Relaxed structures: VPtB

Films of VPtB with (001) faces were cut to different thicknesses. Each has the bulk's composition, and bare surfaces. Indices refer to the conventional cell of the ordered crystal (Cmcm). The in-plane lattice was held at the bulk's, and all atoms relaxed.

The (001) surface of VPtB (Cmcm), 4.4 Å film, relaxed in r2SCAN:
9
Lattice="7.5169 -0.0019 0 -0.6459 3.0504 0 0 0 15.9118" pbc="T T F"
Pt 2.206 2.061 6.334
B 0.161 1.628 6.455
V 5.781 2.818 6.697
V 1.283 0.272 7.956
Pt 4.336 0.918 7.956
B 6.912 1.464 7.956
V 5.781 2.818 9.215
B 0.161 1.628 9.456
Pt 2.206 2.061 9.578

The (001) surface of VPtB (Cmcm), 4.4 Å film, relaxed in PBEsol:
9
Lattice="7.4937 0.0023 0 -0.6422 3.0329 0 0 0 15.9118" pbc="T T F"
Pt 2.219 2.054 6.355
B 0.171 1.621 6.461
V 5.75 2.802 6.697
V 1.274 0.27 7.956
Pt 4.31 0.913 7.956
B 6.883 1.457 7.956
V 5.75 2.802 9.214
B 0.171 1.621 9.451
Pt 2.219 2.054 9.557

The (001) surface of VPtB (Cmcm), 5.8 Å film, relaxed in r2SCAN:
12
Lattice="7.5169 -0.0019 0 -0.6459 3.0504 0 0 0 17.3678" pbc="T T F"
B 0.316 1.661 6.52
V 6.057 2.876 6.471
Pt 2.361 2.094 6.689
Pt 4.667 0.988 7.517
B 6.814 1.443 7.918
V 1.183 0.251 8.03
V 5.688 2.798 9.337
B 0.057 1.606 9.45
Pt 2.204 2.06 9.851
Pt 4.51 0.955 10.679
B 6.555 1.388 10.848
V 0.814 0.172 10.896

The (001) surface of VPtB (Cmcm), 5.8 Å film, relaxed in PBEsol:
12
Lattice="7.4937 0.0023 0 -0.6422 3.0329 0 0 0 17.3678" pbc="T T F"
B 0.271 1.642 6.514
V 5.963 2.847 6.503
Pt 2.331 2.078 6.672
Pt 4.598 0.974 7.617
B 6.772 1.434 7.925
V 1.162 0.246 8.01
B 0.08 1.601 9.443
V 5.69 2.789 9.358
Pt 2.253 2.062 9.751
Pt 4.52 0.957 10.696
V 0.888 0.188 10.865
B 6.58 1.393 10.854

The (001) surface of VPtB (Cmcm), 7.3 Å film, relaxed in r2SCAN:
15
Lattice="7.5169 -0.0019 0 -0.6459 3.0504 0 0 0 18.8237" pbc="T T F"
B 0.154 1.626 6.482
Pt 2.253 2.071 6.526
V 5.847 2.832 6.515
Pt 4.524 0.958 7.735
V 1.128 0.239 7.925
B 6.721 1.423 7.932
B 0.097 1.614 9.412
Pt 2.401 2.102 9.412
V 5.689 2.798 9.412
V 1.128 0.239 10.899
B 6.721 1.423 10.892
Pt 4.524 0.958 11.088
B 0.154 1.626 12.342
Pt 2.253 2.071 12.297
V 5.847 2.832 12.309

The (001) surface of VPtB (Cmcm), 7.3 Å film, relaxed in PBEsol:
15
Lattice="7.4937 0.0023 0 -0.6422 3.0329 0 0 0 18.8237" pbc="T T F"
B 0.165 1.619 6.498
V 5.825 2.818 6.525
Pt 2.261 2.063 6.561
Pt 4.506 0.954 7.758
V 1.115 0.236 7.948
B 6.697 1.418 7.934
B 0.095 1.605 9.412
Pt 2.408 2.094 9.412
V 5.66 2.783 9.412
V 1.115 0.236 10.875
B 6.697 1.418 10.889
Pt 4.506 0.954 11.066
B 0.165 1.619 12.326
Pt 2.261 2.063 12.263
V 5.825 2.818 12.298
